Relaxed structures from a DFT study of these cases:
- tricarbonyl(trimethylenemethane)ruthenium adsorbed on a full inhibitor layer of acetylacetone (enol) (bound by Hacac → C5H7O2* + ½ H2; 2.7 per nm²) on bare Cu(111)
- the reaction Ru(tmm)(CO)3 → Ru(tmm)(CO)2* + CO* (Ru(tmm)(CO)3 = tricarbonyl(trimethylenemethane)ruthenium) at a full inhibitor layer of acetylacetone (enol) (bound by Hacac → C5H7O2* + ½ H2; 2.7 per nm²) on bare Cu(111)
- the reaction [C5H7O2]* + Ru(tmm)(CO)3 → [C5H7O2]Ru(tmm)(CO)2* + CO (Ru(tmm)(CO)3 = tricarbonyl(trimethylenemethane)ruthenium) at a full inhibitor layer of acetylacetone (enol) (bound by Hacac → C5H7O2* + ½ H2; 2.7 per nm²) on bare Cu(111)
- tricarbonyl(trimethylenemethane)ruthenium adsorbed on a full inhibitor layer of acetylacetone (enol) (bound by Hacac → C5H7O2* + ½ H2; 2.7 per nm²), less one molecule per cell, on bare Cu(111)
- the reaction Ru(tmm)(CO)3 → Ru(tmm)(CO)2* + CO* (Ru(tmm)(CO)3 = tricarbonyl(trimethylenemethane)ruthenium) at a full inhibitor layer of acetylacetone (enol) (bound by Hacac → C5H7O2* + ½ H2; 2.7 per nm²), less one molecule per cell, on bare Cu(111)

They can include metastable forms and reference structures, such as a clean host or a free molecule. Learned potentials proposed many of the starting structures, and made any amorphous part.

A slab (C27Cu108H34O11Ru), relaxed in r2SCAN+rVV10 with the first 54 atoms held:
181
Lattice="13.0813 0 0 -6.5407 11.3288 0 0 0 27.5" pbc="T T F"
Cu 2.907 0 6
Cu 7.267 0 6
Cu 11.628 0 6
Cu 0.727 1.259 6
Cu 5.087 1.259 6
Cu 9.448 1.259 6
Cu -1.454 2.518 6
Cu 2.907 2.518 6
Cu 7.267 2.518 6
Cu 0.727 3.776 6
Cu 5.087 3.776 6
Cu 9.448 3.776 6
Cu -1.454 5.035 6
Cu 2.907 5.035 6
Cu 7.267 5.035 6
Cu -3.634 6.294 6
Cu 0.727 6.294 6
Cu 5.087 6.294 6
Cu -1.454 7.553 6
Cu 2.907 7.553 6
Cu 7.267 7.553 6
Cu -3.634 8.811 6
Cu 0.727 8.811 6
Cu 5.087 8.811 6
Cu -5.814 10.07 6
Cu -1.453 10.07 6
Cu 2.907 10.07 6
Cu 1.454 0 8.055
Cu 5.814 0 8.055
Cu 10.174 0 8.055
Cu -0.727 1.259 8.055
Cu 3.634 1.259 8.055
Cu 7.994 1.259 8.055
Cu 1.454 2.518 8.055
Cu 5.814 2.518 8.055
Cu 10.174 2.518 8.055
Cu -0.727 3.776 8.055
Cu 3.634 3.776 8.055
Cu 7.994 3.776 8.055
Cu -2.907 5.035 8.055
Cu 1.454 5.035 8.055
Cu 5.814 5.035 8.055
Cu -0.727 6.294 8.055
Cu 3.634 6.294 8.055
Cu 7.994 6.294 8.055
Cu -2.907 7.553 8.055
Cu 1.454 7.553 8.055
Cu 5.814 7.553 8.055
Cu -5.087 8.811 8.055
Cu -0.727 8.811 8.055
Cu 3.634 8.811 8.055
Cu -2.907 10.07 8.055
Cu 1.454 10.07 8.055
Cu 5.814 10.07 8.055
Cu 4.362 5.022 10.021
Cu 10.883 1.235 10.1
Cu 6.536 1.25 10.063
Cu 0.02 2.493 10.088
Cu 4.345 2.514 10.099
Cu 8.707 2.502 10.111
Cu 2.194 3.76 10.095
Cu 10.889 3.771 10.071
Cu 0 5.023 10.125
Cu 8.706 5.029 10.11
Cu -2.185 6.28 10.098
Cu 2.188 6.284 10.136
Cu 6.544 6.267 10.14
Cu 0.011 7.536 10.099
Cu 4.329 7.522 10.106
Cu 8.707 7.538 10.119
Cu -2.202 8.783 10.09
Cu 6.522 8.795 10.075
Cu -0.008 10.039 10.059
Cu -4.371 10.064 10.111
Cu 4.327 10.075 10.126
Cu -2.214 11.319 10.089
Cu 2.173 11.322 10.095
Cu 6.526 11.321 10.133
Cu 2.161 1.227 10.166
Cu 6.561 3.762 10.159
Cu 2.179 8.8 10.158
Cu -1.448 2.508 12.025
Cu -1.468 10.076 12.047
Cu 5.084 1.241 12.067
Cu 5.1 3.741 12.114
Cu 9.428 3.747 12.085
Cu 0.743 3.779 12.116
Cu -1.395 4.993 12.115
Cu 2.956 5.007 12.134
Cu 5.08 6.296 12.115
Cu 9.436 6.304 12.122
Cu 7.212 7.514 12.141
Cu -1.486 7.572 12.093
Cu -3.591 8.799 12.137
Cu 0.718 8.839 12.15
Cu 5.02 8.794 12.076
Cu 7.222 10.043 12.084
Cu 0.655 11.283 12.055
Cu 0.664 1.188 12.214
Cu 9.467 1.282 12.156
Cu 7.25 2.44 12.234
Cu 2.96 2.498 12.158
Cu 0.766 6.25 12.158
Cu -3.624 11.288 12.242
Cu 5.047 11.283 12.186
Cu 7.296 5.001 12.28
Cu 2.893 7.568 12.263
Cu 2.841 10.111 12.258
C 4.587 5.003 13.509
O 7.974 8.805 13.629
O 1.468 2.408 13.679
O -2.684 5.11 13.668
O -0.227 7.556 13.666
O 12.65 0.282 14.117
C 9.733 1.691 14.219
O 2.403 6.972 14.214
Ru 8.231 0.535 14.314
H 5.511 1.94 14.313
O 7.633 5.146 14.342
O -3.469 11.144 14.281
O 10.599 2.331 14.677
O 4.622 5.027 14.683
H -0.416 5.217 14.746
C 2.742 10.358 14.65
C 6.475 2.059 14.801
H 5.603 8.536 14.849
H -2.018 9.032 14.792
H -0.972 10.912 14.8
H 6.79 3.083 14.946
C -0.309 7.795 14.939
C 7.667 8.925 14.888
C 1.364 2.513 14.964
C -2.534 5.034 14.952
H 6.582 7.091 14.955
H 2.049 4.516 15.057
O 3.367 9.524 15.162
C -0.299 0.667 15.313
H -2.372 7.406 15.312
C 6.498 8.113 15.326
C 2.058 7.204 15.401
C -1.652 8.221 15.427
C -3.82 10.789 15.435
C -0.092 11.051 15.414
H 3.246 3.327 15.503
C -1.146 4.85 15.47
C 8.113 5.12 15.505
C 2.187 3.577 15.599
H -0.966 3.782 15.61
C 0.55 1.713 15.74
C 6.821 1.057 15.76
C 9.485 5.086 15.836
C 0.765 7.634 15.791
C -4.754 9.771 15.757
H 4.073 7.074 16.098
H 0.184 10.241 16.076
H 5.305 10.279 16.193
H 3.751 1.139 16.287
C 11.97 0.008 16.393
H 10.973 0.457 16.404
C 8.071 1.171 16.432
H -1 5.349 16.428
H 6.136 5.255 16.355
H 6.357 8.121 16.406
C 3.068 6.979 16.498
H -1.643 8.535 16.471
C 3.362 0.173 16.602
H 8.499 2.152 16.608
H 1.943 3.71 16.652
C 7.157 5.085 16.681
H 0.556 1.919 16.803
H 0.599 7.826 16.844
H -5.04 9.701 16.799
H 9.73 5.045 16.891
H 2.958 5.964 16.89
H -2.333 10.906 16.959
H 8.362 0.389 17.123
H 7.21 4.105 17.165
H 2.917 7.679 17.32
H 12.422 0.157 17.373
H 2.665 0.296 17.43
H 7.445 5.826 17.43

A slab (C20Cu108H28O8), relaxed in r2SCAN+rVV10 with the first 54 atoms held:
164
Lattice="13.0813 0 0 -6.5407 11.3288 0 0 0 25" pbc="T T F"
Cu 2.907 0 6
Cu 7.267 0 6
Cu 11.628 0 6
Cu 0.727 1.259 6
Cu 5.087 1.259 6
Cu 9.448 1.259 6
Cu -1.454 2.518 6
Cu 2.907 2.518 6
Cu 7.267 2.518 6
Cu 0.727 3.776 6
Cu 5.087 3.776 6
Cu 9.448 3.776 6
Cu -1.454 5.035 6
Cu 2.907 5.035 6
Cu 7.267 5.035 6
Cu -3.634 6.294 6
Cu 0.727 6.294 6
Cu 5.087 6.294 6
Cu -1.454 7.553 6
Cu 2.907 7.553 6
Cu 7.267 7.553 6
Cu -3.634 8.811 6
Cu 0.727 8.811 6
Cu 5.087 8.811 6
Cu -5.814 10.07 6
Cu -1.453 10.07 6
Cu 2.907 10.07 6
Cu 1.454 0 8.056
Cu 5.814 0 8.056
Cu 10.174 0 8.056
Cu -0.727 1.259 8.056
Cu 3.634 1.259 8.056
Cu 7.994 1.259 8.056
Cu 1.454 2.518 8.056
Cu 5.814 2.518 8.056
Cu 10.174 2.518 8.056
Cu -0.727 3.776 8.056
Cu 3.634 3.776 8.056
Cu 7.994 3.776 8.056
Cu -2.907 5.035 8.056
Cu 1.454 5.035 8.056
Cu 5.814 5.035 8.056
Cu -0.727 6.294 8.056
Cu 3.634 6.294 8.056
Cu 7.994 6.294 8.056
Cu -2.907 7.553 8.056
Cu 1.454 7.553 8.056
Cu 5.814 7.553 8.056
Cu -5.087 8.811 8.056
Cu -0.727 8.811 8.056
Cu 3.634 8.811 8.056
Cu -2.907 10.07 8.056
Cu 1.454 10.07 8.056
Cu 5.814 10.07 8.056
Cu 6.531 1.245 10.069
Cu 10.894 1.233 10.102
Cu -0.004 2.485 10.091
Cu 4.332 2.501 10.118
Cu 8.712 2.504 10.078
Cu 2.173 3.746 10.088
Cu 6.544 3.776 10.105
Cu 10.884 3.766 10.064
Cu -0.004 5.04 10.078
Cu 4.356 5.015 10.078
Cu -2.204 6.292 10.128
Cu 2.171 6.294 10.12
Cu 6.549 6.278 10.127
Cu -0.001 7.54 10.096
Cu 4.33 7.534 10.094
Cu 8.715 7.534 10.142
Cu -2.189 8.791 10.116
Cu 2.183 8.784 10.123
Cu 6.536 8.793 10.077
Cu -4.362 10.057 10.097
Cu 0.011 10.052 10.081
Cu 4.362 10.079 10.101
Cu -2.197 11.322 10.085
Cu 2.175 11.317 10.079
Cu 6.534 11.323 10.137
Cu 2.164 1.239 10.164
Cu 8.704 5.034 10.152
Cu 7.273 0.002 12.125
Cu 9.421 1.24 12.128
Cu 5.122 1.261 12.106
Cu 7.27 2.473 12.093
Cu 11.584 2.52 12.081
Cu 9.443 3.707 12.116
Cu 0.69 3.778 12.064
Cu 5.076 3.753 12.12
Cu -1.461 4.974 12.078
Cu 2.908 4.999 12.086
Cu 0.728 6.216 12.143
Cu 5.047 6.268 12.079
Cu -1.455 7.536 12.143
Cu 7.191 7.503 12.146
Cu -3.563 8.79 12.145
Cu 5.033 8.795 12.069
Cu 0.747 8.854 12.13
Cu -1.404 10.082 12.071
Cu 2.889 10.079 12.129
Cu 7.242 10.054 12.072
Cu -3.597 11.302 12.144
Cu 0.696 1.256 12.203
Cu 2.936 2.536 12.219
Cu 7.243 5.001 12.231
Cu 9.458 6.237 12.24
Cu 2.896 7.55 12.24
Cu 5.02 11.3 12.211
O 7.949 8.785 13.595
O 0.033 7.538 13.664
O 12.687 0.42 13.903
O 1.823 2.062 13.892
O -3.245 10.814 14.052
O 6.836 4.9 14.19
O 9.443 6.203 14.236
O 2.85 7.016 14.186
H -1.254 5.181 14.648
H 6.244 2.367 14.804
H 1.712 4.606 14.877
C 0.07 7.897 14.912
H 5.703 8.282 14.865
C 7.708 8.944 14.865
H -1.214 9.56 14.919
H 10.315 1.017 15.045
C 12.429 1.016 15.006
C 1.315 2.54 14.962
C 7.439 4.113 14.99
C 9.716 5.186 14.953
H -2.054 8.03 15.099
H 6.88 7.025 15.201
C -3.706 10.762 15.224
C 8.802 4.181 15.318
C 2.441 7.203 15.36
C 6.634 8.071 15.41
C -1.159 8.58 15.409
H 3.054 3.663 15.493
C 1.967 3.761 15.531
C -1.96 5.089 15.484
C 0.167 2.006 15.563
C 6.594 3.031 15.606
C 11.139 0.648 15.67
H 3.792 1.263 15.738
C 1.163 7.687 15.735
C -4.714 9.871 15.653
H 4.499 10.889 15.701
H 9.176 3.408 15.977
H -1.769 4.153 16.004
H 5.705 3.484 16.051
H 4.225 6.283 16.095
C 3.468 0.351 16.237
H -1.764 5.928 16.158
H 7.124 2.441 16.353
H -0.158 2.453 16.494
H 1.634 3.989 16.543
C 3.422 6.914 16.471
H 6.474 8.219 16.478
H -1.154 8.72 16.489
H -2.181 11.193 16.645
H 11.045 1.064 16.673
H -5.009 9.926 16.693
H 1.029 7.924 16.783
H 3.86 7.855 16.818
H 2.797 0.584 17.064
H 2.935 6.445 17.327

A slab (C27Cu108H34O11Ru), relaxed in r2SCAN+rVV10 with the first 54 atoms held:
181
Lattice="13.0813 0 0 -6.5407 11.3288 0 0 0 27.5" pbc="T T F"
Cu 2.907 0 6
Cu 7.267 0 6
Cu 11.628 0 6
Cu 0.727 1.259 6
Cu 5.087 1.259 6
Cu 9.448 1.259 6
Cu -1.454 2.518 6
Cu 2.907 2.518 6
Cu 7.267 2.518 6
Cu 0.727 3.776 6
Cu 5.087 3.776 6
Cu 9.448 3.776 6
Cu -1.454 5.035 6
Cu 2.907 5.035 6
Cu 7.267 5.035 6
Cu -3.634 6.294 6
Cu 0.727 6.294 6
Cu 5.087 6.294 6
Cu -1.454 7.553 6
Cu 2.907 7.553 6
Cu 7.267 7.553 6
Cu -3.634 8.811 6
Cu 0.727 8.811 6
Cu 5.087 8.811 6
Cu -5.814 10.07 6
Cu -1.453 10.07 6
Cu 2.907 10.07 6
Cu 1.454 0 8.055
Cu 5.814 0 8.055
Cu 10.174 0 8.055
Cu -0.727 1.259 8.055
Cu 3.634 1.259 8.055
Cu 7.994 1.259 8.055
Cu 1.454 2.518 8.055
Cu 5.814 2.518 8.055
Cu 10.174 2.518 8.055
Cu -0.727 3.776 8.055
Cu 3.634 3.776 8.055
Cu 7.994 3.776 8.055
Cu -2.907 5.035 8.055
Cu 1.454 5.035 8.055
Cu 5.814 5.035 8.055
Cu -0.727 6.294 8.055
Cu 3.634 6.294 8.055
Cu 7.994 6.294 8.055
Cu -2.907 7.553 8.055
Cu 1.454 7.553 8.055
Cu 5.814 7.553 8.055
Cu -5.087 8.811 8.055
Cu -0.727 8.811 8.055
Cu 3.634 8.811 8.055
Cu -2.907 10.07 8.055
Cu 1.454 10.07 8.055
Cu 5.814 10.07 8.055
Cu 10.895 1.247 10.088
Cu 2.155 1.268 10.073
Cu 6.53 1.274 10.114
Cu -0.016 2.508 10.08
Cu 4.336 2.458 10.069
Cu 8.704 2.516 10.146
Cu 6.556 3.744 10.08
Cu 2.213 3.762 10.127
Cu 10.886 3.766 10.136
Cu -0.002 5.035 10.067
Cu 4.35 5.03 10.074
Cu 8.692 5.028 10.126
Cu -2.192 6.278 10.106
Cu 2.185 6.259 10.122
Cu 6.53 6.275 10.089
Cu -0.01 7.541 10.12
Cu 4.368 7.548 10.123
Cu 8.714 7.539 10.122
Cu -2.197 8.799 10.13
Cu 2.147 8.807 10.131
Cu 6.527 8.798 10.128
Cu -0.008 10.038 10.096
Cu 4.35 10.046 10.114
Cu -4.374 10.061 10.102
Cu -2.192 11.322 10.078
Cu 2.177 11.322 10.078
Cu 6.535 11.303 10.126
Cu 5.058 3.657 11.971
Cu 0.751 3.773 12.05
Cu 2.869 0.055 12.056
Cu 0.708 1.279 12.113
Cu 9.422 1.285 12.094
Cu -1.447 2.515 12.149
Cu -1.416 4.976 12.103
Cu 0.787 6.27 12.11
Cu 5.037 6.286 12.135
Cu 9.435 6.31 12.137
Cu 7.266 7.521 12.102
Cu -1.512 7.601 12.146
Cu 2.879 7.55 12.102
Cu 2.837 10.024 12.131
Cu -1.485 10.095 12.097
Cu 0.716 11.317 12.053
Cu 5.135 11.323 12.103
Cu 5.148 1.222 12.181
Cu 2.877 2.492 12.218
Cu 9.447 3.75 12.172
Cu 7.14 4.966 12.162
Cu -3.639 8.832 12.174
Cu 5.054 8.789 12.207
Cu 7.243 10.056 12.165
Cu 7.274 2.52 12.313
Cu 2.932 4.991 12.305
Cu 0.687 8.797 12.261
O 10.21 0.03 13.546
O -0.735 6.253 13.591
O 9.339 5.016 13.758
C 6.289 5.994 13.807
O -4.825 9.581 13.885
H 2.57 0.258 14.022
C 2.858 1.318 13.968
C 5.213 0.563 14.12
O -0.546 1.6 14.059
O 7.049 6.849 14.197
O 5.364 9.116 14.167
H -1.675 10.856 14.166
O 7.988 2.329 14.336
Ru 4.916 4.715 14.251
O -0.03 8.968 14.266
C 4.211 1.539 14.435
C 3.193 5.49 14.4
H 2.094 1.918 14.456
H 6.189 0.707 14.567
C 10.134 0.035 14.842
H 0.276 4.14 14.757
C -0.517 6.08 14.865
H -3.236 7.108 14.932
H 1.535 10.929 14.937
C 9.144 5.102 15.028
O 2.392 6.145 14.961
H -1.447 4.169 15.077
H 2.577 9.533 15.063
C -4.916 9.511 15.169
C 12.25 1.292 15.253
C 4.507 2.677 15.26
C -0.504 4.667 15.323
C -0.208 8.49 15.418
C 5.725 8.948 15.358
H -2.809 9.25 15.36
C 2.465 10.573 15.386
C 8.146 2.814 15.488
C 11.054 0.66 15.662
C -3.615 6.411 15.678
C -0.331 7.122 15.742
C 8.665 4.081 15.831
H 3.939 7.849 15.822
H 5.389 2.515 15.869
H 3.646 2.966 15.861
C 7.004 9.266 15.879
C -3.629 9.697 15.925
C 5.404 5.009 16.022
H -3.405 10.765 16.025
H 0.813 2.408 16.089
H 8.566 6.83 16.132
C 0.195 1.546 16.326
C 4.737 8.375 16.341
H -0.457 10.459 16.257
H 0.845 0.666 16.384
H 7.152 1.116 16.395
H -0.302 4.579 16.389
H -2.866 6.281 16.462
H 2.401 10.621 16.47
C -0.281 9.44 16.594
H 10.912 0.533 16.728
C 7.742 1.979 16.689
H -0.279 6.868 16.793
H 8.625 4.32 16.888
H 4.301 9.188 16.927
H -3.67 9.26 16.922
H 5.23 7.7 17.04
H 7.115 9.163 16.952
O 5.684 5.175 17.131
H 8.643 1.63 17.201
H 0.659 9.407 17.151
H -0.269 1.679 17.303
H -1.072 9.14 17.282
H 7.179 2.583 17.402

A slab (C22Cu108H27O9Ru), relaxed in r2SCAN+rVV10 with the first 54 atoms held:
167
Lattice="13.0813 0 0 -6.5407 11.3288 0 0 0 25" pbc="T T F"
Cu 2.907 0 6
Cu 7.267 0 6
Cu 11.628 0 6
Cu 0.727 1.259 6
Cu 5.087 1.259 6
Cu 9.448 1.259 6
Cu -1.454 2.518 6
Cu 2.907 2.518 6
Cu 7.267 2.518 6
Cu 0.727 3.776 6
Cu 5.087 3.776 6
Cu 9.448 3.776 6
Cu -1.454 5.035 6
Cu 2.907 5.035 6
Cu 7.267 5.035 6
Cu -3.634 6.294 6
Cu 0.727 6.294 6
Cu 5.087 6.294 6
Cu -1.454 7.553 6
Cu 2.907 7.553 6
Cu 7.267 7.553 6
Cu -3.634 8.811 6
Cu 0.727 8.811 6
Cu 5.087 8.811 6
Cu -5.814 10.07 6
Cu -1.453 10.07 6
Cu 2.907 10.07 6
Cu 1.454 0 8.056
Cu 5.814 0 8.056
Cu 10.174 0 8.056
Cu -0.727 1.259 8.056
Cu 3.634 1.259 8.056
Cu 7.994 1.259 8.056
Cu 1.454 2.518 8.056
Cu 5.814 2.518 8.056
Cu 10.174 2.518 8.056
Cu -0.727 3.776 8.056
Cu 3.634 3.776 8.056
Cu 7.994 3.776 8.056
Cu -2.907 5.035 8.056
Cu 1.454 5.035 8.056
Cu 5.814 5.035 8.056
Cu -0.727 6.294 8.056
Cu 3.634 6.294 8.056
Cu 7.994 6.294 8.056
Cu -2.907 7.553 8.056
Cu 1.454 7.553 8.056
Cu 5.814 7.553 8.056
Cu -5.087 8.811 8.056
Cu -0.727 8.811 8.056
Cu 3.634 8.811 8.056
Cu -2.907 10.07 8.056
Cu 1.454 10.07 8.056
Cu 5.814 10.07 8.056
Cu 13.062 0.002 10.095
Cu 10.877 1.241 10.116
Cu 2.15 1.254 10.097
Cu 6.532 1.257 10.092
Cu -0.018 2.498 10.085
Cu 4.357 2.511 10.082
Cu 8.715 2.503 10.146
Cu 2.18 3.765 10.063
Cu 6.533 3.774 10.094
Cu 10.882 3.756 10.1
Cu 0.015 5.045 10.084
Cu 4.366 5.028 10.101
Cu 8.708 5.028 10.101
Cu -2.193 6.284 10.084
Cu 2.176 6.298 10.138
Cu 6.542 6.305 10.136
Cu 0.015 7.538 10.102
Cu 4.324 7.545 10.092
Cu -2.187 8.803 10.106
Cu 2.168 8.779 10.123
Cu 6.533 8.781 10.111
Cu -4.359 10.044 10.093
Cu -0.008 10.032 10.118
Cu 4.362 10.055 10.107
Cu -2.186 11.31 10.078
Cu 2.175 11.327 10.101
Cu 8.722 7.545 10.153
Cu 2.886 0.022 12.082
Cu 5.048 1.235 12.095
Cu 2.904 2.497 12.134
Cu 7.228 2.459 12.131
Cu -1.466 2.556 12.103
Cu 5.031 3.736 12.146
Cu 9.448 3.743 12.143
Cu 0.762 3.753 12.057
Cu -1.408 5.022 12.054
Cu 2.897 4.968 12.104
Cu 7.242 5.065 12.097
Cu -3.584 6.285 12.149
Cu 5.028 6.277 12.112
Cu -1.422 7.524 12.065
Cu 5.063 8.788 12.129
Cu -1.478 10.078 12.14
Cu 2.889 10.057 12.078
Cu 7.264 10.071 12.073
Cu 5.064 11.249 12.139
Cu 0.69 11.325 12.089
Cu 9.436 1.231 12.221
Cu 0.764 1.253 12.167
Cu 7.31 7.58 12.224
Cu -3.627 8.816 12.186
Cu 0.739 8.821 12.236
Cu 0.752 6.255 12.254
Cu 2.923 7.525 12.312
O 12.306 1.298 13.627
O 6.727 3.837 13.684
O 9.292 5.005 13.813
C 4.546 7.449 13.866
H 5.176 8.339 14.05
O -2.855 9.273 13.987
H 5.216 6.587 14.057
O 9.43 1.132 14.204
C 0.168 5.927 14.211
O 7.708 7.605 14.234
C 0.534 9.365 14.198
Ru 1.237 7.553 14.58
O 0.286 10.424 14.64
O -0.378 4.986 14.652
H 4.024 0.404 14.803
C -0.733 1.476 14.917
H 3.069 5.314 14.862
C 3.484 7.438 14.885
H 1.045 2.619 14.987
C 6.864 3.814 14.97
H 3.285 9.587 15.023
C -3.411 9.822 15.005
C 8.994 5.109 15.05
H 1.28 0.889 15.186
H -2.849 6.814 15.313
C 7.664 8.296 15.291
C 9.883 1.219 15.372
H 5.753 2.056 15.358
H 4.81 3.529 15.442
C 2.854 6.251 15.374
C 0.63 1.724 15.467
C 2.97 8.641 15.459
C 7.905 4.439 15.642
C -4.59 9.392 15.616
C -2.683 10.994 15.597
C 11.238 1.427 15.739
C 5.779 3.094 15.705
C -3.187 5.953 15.894
H -1.696 10.68 15.939
H 7.914 1.409 16.176
H -2.3 5.37 16.158
H 6.275 6.904 16.157
C 0.346 7.616 16.234
C 6.639 7.914 16.339
H 5.788 8.601 16.298
H 3.313 0.126 16.42
H 2.677 6.163 16.441
C 8.887 1.039 16.49
H 0.633 1.854 16.548
H 2.786 8.666 16.528
H -4.849 9.905 16.534
H 7.843 4.468 16.723
H 2.234 11.298 16.689
H 11.429 1.547 16.798
H 5.915 3.115 16.786
H 9.409 6.289 16.81
O -0.237 7.663 17.223
H 7.061 7.983 17.342
H 9.203 1.527 17.411

A slab (C22Cu108H27O9Ru), relaxed in r2SCAN+rVV10 with the first 54 atoms held:
167
Lattice="13.0813 0 0 -6.5407 11.3288 0 0 0 25" pbc="T T F"
Cu 2.907 0 6
Cu 7.267 0 6
Cu 11.628 0 6
Cu 0.727 1.259 6
Cu 5.087 1.259 6
Cu 9.448 1.259 6
Cu -1.454 2.518 6
Cu 2.907 2.518 6
Cu 7.267 2.518 6
Cu 0.727 3.776 6
Cu 5.087 3.776 6
Cu 9.448 3.776 6
Cu -1.454 5.035 6
Cu 2.907 5.035 6
Cu 7.267 5.035 6
Cu -3.634 6.294 6
Cu 0.727 6.294 6
Cu 5.087 6.294 6
Cu -1.454 7.553 6
Cu 2.907 7.553 6
Cu 7.267 7.553 6
Cu -3.634 8.811 6
Cu 0.727 8.811 6
Cu 5.087 8.811 6
Cu -5.814 10.07 6
Cu -1.453 10.07 6
Cu 2.907 10.07 6
Cu 1.454 0 8.056
Cu 5.814 0 8.056
Cu 10.174 0 8.056
Cu -0.727 1.259 8.056
Cu 3.634 1.259 8.056
Cu 7.994 1.259 8.056
Cu 1.454 2.518 8.056
Cu 5.814 2.518 8.056
Cu 10.174 2.518 8.056
Cu -0.727 3.776 8.056
Cu 3.634 3.776 8.056
Cu 7.994 3.776 8.056
Cu -2.907 5.035 8.056
Cu 1.454 5.035 8.056
Cu 5.814 5.035 8.056
Cu -0.727 6.294 8.056
Cu 3.634 6.294 8.056
Cu 7.994 6.294 8.056
Cu -2.907 7.553 8.056
Cu 1.454 7.553 8.056
Cu 5.814 7.553 8.056
Cu -5.087 8.811 8.056
Cu -0.727 8.811 8.056
Cu 3.634 8.811 8.056
Cu -2.907 10.07 8.056
Cu 1.454 10.07 8.056
Cu 5.814 10.07 8.056
Cu 2.161 1.227 10.102
Cu 6.539 1.244 10.093
Cu 10.904 1.246 10.095
Cu -0.003 2.522 10.102
Cu 4.381 2.521 10.089
Cu 8.71 2.508 10.105
Cu 2.176 3.759 10.065
Cu 6.53 3.766 10.118
Cu 10.882 3.758 10.115
Cu -0.002 5.042 10.088
Cu 4.341 5.005 10.118
Cu 8.705 5.009 10.09
Cu -2.178 6.297 10.091
Cu 2.158 6.287 10.09
Cu 6.531 6.266 10.083
Cu 8.711 7.541 10.055
Cu 4.358 7.561 10.097
Cu -2.166 8.773 10.09
Cu 2.157 8.815 10.131
Cu 6.53 8.821 10.116
Cu 0.001 10.033 10.094
Cu -4.384 10.066 10.113
Cu 4.361 10.056 10.14
Cu -2.21 11.309 10.101
Cu 2.183 11.306 10.1
Cu 6.529 11.313 10.139
Cu 0.001 7.523 10.179
Cu 2.935 2.472 12.038
Cu -3.627 8.755 12.045
Cu 11.631 0.007 12.132
Cu 5.073 1.217 12.103
Cu 0.766 1.304 12.115
Cu 9.422 1.264 12.089
Cu 7.225 2.434 12.129
Cu -1.484 2.569 12.139
Cu 0.733 3.822 12.095
Cu -1.481 5.037 12.091
Cu 2.883 5.05 12.112
Cu 7.228 5.078 12.138
Cu 5.068 6.278 12.083
Cu 9.43 6.288 12.073
Cu 2.908 7.544 12.097
Cu 7.283 7.503 12.059
Cu -1.48 10.033 12.072
Cu 0.699 11.302 12.096
Cu 5.072 3.74 12.203
Cu 9.464 3.782 12.162
Cu 5.075 8.731 12.207
Cu 2.889 10.027 12.175
Cu 7.273 10.017 12.193
Cu -3.598 11.307 12.219
Cu 0.727 6.278 12.294
Cu -1.484 7.503 12.29
Cu 0.722 8.785 12.27
O 7.925 3.764 13.642
O -0.503 1.498 13.759
O 3.754 11.196 13.799
C 1.672 4.733 13.861
O -4.73 10.727 13.89
H 1.176 3.763 14.041
O 6.015 9.233 13.957
H 2.748 4.55 14.05
O 5.062 3.993 14.192
C 0.347 9.503 14.156
C -1.946 7.393 14.376
O 0.445 10.622 14.52
Ru -0.027 7.626 14.633
H 5.88 6.684 14.743
H 2.869 7.024 14.73
O -2.992 7.117 14.818
C 7.96 3.616 14.932
C 1.195 5.683 14.88
H -2.356 10.155 14.922
C -0.455 1.208 15.01
H 9.827 2.609 15.002
C 6.569 8.671 14.963
C -4.471 10.094 14.978
C 4.058 11.089 15.041
H -0.763 4.812 15.068
H 1.607 1.691 15.161
H 9.913 4.343 15.274
C 1.967 6.811 15.302
H 2.94 9.3 15.281
C 5.489 3.801 15.361
C 9.328 3.445 15.504
C -0.082 5.546 15.495
C 5.896 7.456 15.525
C 7.768 9.125 15.53
C -3.159 10.411 15.623
C 11.665 0.433 15.653
C 6.838 3.616 15.744
H 3.459 0.16 15.79
C 0.711 1.747 15.784
H 4.854 7.683 15.763
C 3.213 10.176 15.871
H 0.535 2.802 16.019
H 2.279 10.682 16.129
H 3.698 3.024 16.207
C 4.435 3.796 16.441
H 3.904 4.752 16.424
H 2.037 7.029 16.362
H 6.403 7.06 16.403
C -0.275 8.271 16.376
H -4.953 8.608 16.408
H 9.322 3.277 16.579
H -0.178 5.693 16.564
H -3.005 9.877 16.559
H 11.817 0.242 16.707
H 0.871 1.207 16.717
H 7.019 3.474 16.801
H 3.716 9.876 16.789
H 4.84 3.623 17.437
O -0.436 8.715 17.424
